Relaxed point defects in VWGaB2 (Pmmn)

Each is one defect in a periodic cell, named by the atoms that it adds and removes. Nearby atoms may have rearranged, and its site needn't be the most stable one. Unless it was free, the lattice is the bulk crystal's, which may come from another functional.

One Ga vacancy (B36Ga17V18W18), relaxed in r2SCAN:
89
Lattice="-9.4148 0 0 -12.5531 9.1578 0 0 0 -11.0491" pbc="T T T"
V -8.631 0.756 -10.243
V -5.487 0.76 -10.226
V -2.358 0.757 -10.226
V -11.774 3.819 -10.226
V -8.63 3.823 -10.243
V -5.488 3.822 -10.226
V -18.043 6.873 -10.212
V -14.907 6.868 -10.208
V -11.771 6.864 -10.212
B -10.216 2.289 -9.605
B -7.044 2.29 -9.605
B -3.923 2.289 -9.57
B -16.474 5.343 -9.57
B -13.338 5.342 -9.555
B -10.201 5.342 -9.574
B -19.612 8.395 -9.574
B -16.476 8.394 -9.555
B -13.34 8.393 -9.57
B -10.202 0.761 -8.627
B -7.059 0.763 -8.629
B -3.922 0.765 -8.61
B -13.338 3.814 -8.61
B -10.201 3.816 -8.629
B -7.059 3.818 -8.627
B -16.476 6.874 -8.6
B -13.337 6.863 -8.6
B -10.199 6.868 -8.611
W -8.63 2.289 -7.918
W -11.762 2.288 -7.83
W -5.499 2.291 -7.83
W -14.919 5.327 -7.79
W -11.755 5.323 -7.794
W -8.632 5.341 -7.826
W -18.059 8.414 -7.794
W -14.894 8.409 -7.79
W -11.767 8.396 -7.826
Ga -3.921 0.8 -6.222
Ga -13.339 3.778 -6.222
Ga -16.496 6.857 -6.215
Ga -13.318 6.88 -6.215
Ga -10.199 6.868 -6.22
Ga -10.044 0.905 -6.147
Ga -7.217 0.911 -6.149
Ga -10.043 3.668 -6.149
Ga -7.216 3.674 -6.147
Ga -14.926 5.314 -4.858
Ga -11.743 5.304 -4.855
Ga -18.07 8.433 -4.855
Ga -14.887 8.423 -4.858
Ga -11.724 2.289 -4.798
Ga -5.537 2.29 -4.798
Ga -8.636 5.306 -4.798
Ga -11.763 8.431 -4.798
W -16.476 6.873 -3.255
W -13.337 6.863 -3.255
W -10.197 0.765 -3.226
W -7.064 0.766 -3.223
W -3.922 0.766 -3.243
W -13.338 3.813 -3.243
W -10.197 3.813 -3.223
W -7.064 3.814 -3.226
W -10.199 6.868 -3.248
B -8.63 2.289 -2.516
B -11.769 2.289 -2.435
B -5.492 2.29 -2.435
B -14.912 5.342 -2.445
B -11.766 5.341 -2.441
B -8.628 5.344 -2.436
B -18.047 8.396 -2.441
B -14.902 8.395 -2.445
B -11.771 8.393 -2.436
B -8.631 0.772 -1.493
B -5.495 0.763 -1.484
B -2.35 0.762 -1.485
B -11.766 3.816 -1.484
B -8.63 3.807 -1.493
B -5.496 3.817 -1.485
B -18.045 6.87 -1.486
B -14.907 6.868 -1.49
B -11.769 6.867 -1.486
V -10.192 2.288 -0.843
V -7.069 2.291 -0.843
V -3.923 2.289 -0.83
V -16.475 5.348 -0.837
V -13.34 5.342 -0.836
V -10.198 5.344 -0.836
V -19.616 8.393 -0.836
V -16.474 8.394 -0.836
V -13.339 8.389 -0.837
